Relaxed point defects in TiMn2Al5 (I4/mmm)

Each is one defect in a periodic cell, named by the atoms that it adds and removes. Nearby atoms may have rearranged, and its site needn't be the most stable one. Unless it was free, the lattice is the bulk crystal's, which may come from another functional.

One Ti vacancy (Al45Mn18Ti8, net moment 50.6 μB), relaxed in r2SCAN:
71
Lattice="5.841 5.841 7.6702 5.841 -5.841 7.6702 23.364 0 15.3403" pbc="T T T"
Al 1.949 0 2.054
Mn 3.905 0 3.733
Al 5.841 0 5.619
Al 7.748 -3.934 7.67
Ti 5.841 -1.946 7.67
Ti 9.741 -1.941 7.67
Al 7.795 0 7.67
Al 11.682 0 7.67
Ti 5.841 1.946 7.67
Ti 9.741 1.941 7.67
Al 7.748 3.934 7.67
Al 9.732 -3.895 9.715
Al 7.787 -1.95 9.715
Al 11.682 -1.942 9.735
Al 9.74 0 9.735
Al 13.624 0 9.735
Al 7.787 1.95 9.715
Al 11.682 1.942 9.735
Al 9.732 3.895 9.715
Mn 9.729 -1.953 11.414
Mn 13.635 -1.953 11.414
Mn 9.729 1.953 11.414
Mn 13.635 1.953 11.414
Mn 11.682 -3.905 11.608
Mn 11.682 0 11.609
Mn 15.587 0 11.608
Mn 11.682 3.905 11.608
Al 13.628 -3.891 13.295
Al 11.682 -1.949 13.286
Al 15.573 -1.946 13.295
Al 13.631 0 13.286
Al 17.523 0 13.289
Al 11.682 1.949 13.286
Al 15.573 1.946 13.295
Al 13.628 3.891 13.295
Ti 19.464 -3.9 15.34
Al 17.523 -1.954 15.34
Al 21.457 -1.907 15.34
Ti 15.577 0 15.34
Ti 19.469 0 15.34
Al 21.457 1.907 15.34
Al 17.523 1.954 15.34
Ti 19.464 3.9 15.34
Al 21.418 -3.891 17.385
Al 19.473 -1.946 17.385
Al 23.364 -1.949 17.395
Al 17.523 0 17.392
Al 21.416 0 17.395
Al 19.473 1.946 17.385
Al 23.364 1.949 17.395
Al 21.418 3.891 17.385
Mn 23.364 -3.905 19.073
Mn 19.459 0 19.073
Mn 23.364 0 19.071
Mn 23.364 3.905 19.073
Mn 21.411 -1.953 19.267
Mn 25.317 -1.953 19.267
Mn 21.411 1.953 19.267
Mn 25.317 1.953 19.267
Al 23.364 -1.942 20.946
Al 21.422 0 20.946
Al 25.306 0 20.946
Al 23.364 1.942 20.946
Al 25.314 -3.895 20.965
Al 27.259 -1.95 20.965
Al 27.259 1.95 20.965
Al 25.314 3.895 20.965
Al 27.251 0 23.01
Al 29.205 0 25.062
Mn 31.141 0 26.948
Al 33.098 0 28.626

One Mn vacancy (Al45Mn17Ti9, net moment 47.3 μB), relaxed in r2SCAN:
71
Lattice="5.841 5.841 7.6702 5.841 -5.841 7.6702 23.364 0 15.3403" pbc="T T T"
Al 1.907 0 2.137
Mn 3.893 0 3.75
Al 5.841 0 5.622
Al 7.776 -3.906 7.712
Al 7.787 0 7.674
Al 7.776 3.906 7.712
Al 9.732 -3.896 9.74
Al 7.786 -1.95 9.74
Al 11.682 -1.944 9.721
Al 9.738 0 9.721
Al 13.626 0 9.721
Al 11.682 1.944 9.721
Al 7.786 1.95 9.74
Al 9.732 3.896 9.74
Mn 9.753 -1.929 11.415
Mn 13.611 -1.929 11.415
Mn 9.753 1.929 11.415
Mn 13.611 1.929 11.415
Mn 11.682 -3.887 11.614
Mn 11.682 0 11.609
Mn 15.569 0 11.614
Mn 11.682 3.887 11.614
Al 13.615 -3.885 13.304
Al 11.682 -1.94 13.305
Al 15.567 -1.933 13.304
Al 13.622 0 13.305
Al 17.523 0 13.292
Al 11.682 1.94 13.305
Al 15.567 1.933 13.304
Al 13.615 3.885 13.304
Ti 15.574 -3.892 15.336
Al 17.523 -1.946 15.344
Al 17.523 1.946 15.344
Ti 15.574 3.892 15.336
Al 21.429 -1.935 15.383
Ti 15.575 0 15.355
Ti 19.471 0 15.355
Ti 23.364 0 15.374
Al 21.429 1.935 15.383
Al 21.42 -3.891 17.41
Al 19.473 -1.945 17.41
Al 17.523 0 17.41
Al 19.473 1.945 17.41
Al 21.42 3.891 17.41
Al 23.364 -1.907 17.477
Al 21.457 0 17.477
Al 23.364 1.907 17.477
Mn 23.364 -3.893 19.09
Mn 19.471 0 19.09
Mn 23.364 3.893 19.09
Mn 21.381 -1.983 19.304
Mn 25.347 -1.983 19.304
Mn 21.381 1.983 19.304
Mn 25.347 1.983 19.304
Al 23.364 -1.963 20.936
Al 21.401 0 20.936
Al 25.327 0 20.936
Al 23.364 1.963 20.936
Al 25.32 -3.908 20.974
Al 27.272 -1.956 20.974
Al 27.272 1.956 20.974
Al 25.32 3.908 20.974
Ti 25.313 -1.949 23.006
Ti 29.205 -1.948 23.025
Al 23.364 0 22.983
Al 27.259 0 23.014
Ti 25.313 1.949 23.006
Ti 29.205 1.948 23.025
Al 29.205 0 25.08
Mn 31.159 0 26.954
Al 33.106 0 28.645

One Al vacancy (Al44Mn18Ti9, net moment 51.6 μB), relaxed in r2SCAN:
71
Lattice="5.841 5.841 7.6702 5.841 -5.841 7.6702 23.364 0 15.3403" pbc="T T T"
Ti 0 0 0
Al 1.941 0 2.063
Mn 3.887 0 3.742
Al 5.841 0 5.608
Al 7.776 -3.906 7.67
Ti 9.696 -1.986 7.67
Ti 5.841 -1.944 7.67
Al 7.806 0 7.67
Ti 5.841 1.944 7.67
Ti 9.696 1.986 7.67
Al 7.776 3.906 7.67
Al 9.729 -3.899 9.726
Al 7.783 -1.953 9.726
Al 11.682 -1.934 9.669
Al 9.748 0 9.669
Al 13.616 0 9.669
Al 11.682 1.934 9.669
Al 7.783 1.953 9.726
Al 9.729 3.899 9.726
Mn 9.743 -1.939 11.384
Mn 13.621 -1.939 11.384
Mn 9.743 1.939 11.384
Mn 13.621 1.939 11.384
Mn 11.682 -3.887 11.599
Mn 11.682 0 11.565
Mn 15.569 0 11.599
Mn 11.682 3.887 11.599
Al 13.624 -3.888 13.285
Al 11.682 -1.941 13.277
Al 15.57 -1.942 13.285
Al 13.623 0 13.277
Al 17.523 0 13.278
Al 11.682 1.941 13.277
Al 15.57 1.942 13.285
Al 13.624 3.888 13.285
Ti 19.509 -3.855 15.34
Al 17.523 -1.965 15.34
Al 21.429 -1.935 15.34
Ti 15.579 0 15.34
Ti 19.467 0 15.34
Al 21.429 1.935 15.34
Al 17.523 1.965 15.34
Ti 19.509 3.855 15.34
Al 21.422 -3.888 17.396
Al 19.476 -1.942 17.396
Al 23.364 -1.941 17.404
Al 17.523 0 17.403
Al 21.423 0 17.404
Al 19.476 1.942 17.396
Al 23.364 1.941 17.404
Al 21.422 3.888 17.396
Mn 23.364 -3.887 19.082
Mn 19.478 0 19.082
Mn 23.364 0 19.116
Mn 23.364 3.887 19.082
Mn 21.425 -1.939 19.297
Mn 25.303 -1.939 19.297
Mn 21.425 1.939 19.297
Mn 25.303 1.939 19.297
Al 25.317 -3.899 20.955
Al 27.263 -1.953 20.955
Al 23.364 -1.934 21.012
Al 21.43 0 21.012
Al 25.298 0 21.012
Al 23.364 1.934 21.012
Al 27.263 1.953 20.955
Al 25.317 3.899 20.955
Al 27.24 0 23.01
Al 29.205 0 25.073
Mn 31.16 0 26.939
Al 33.105 0 28.617
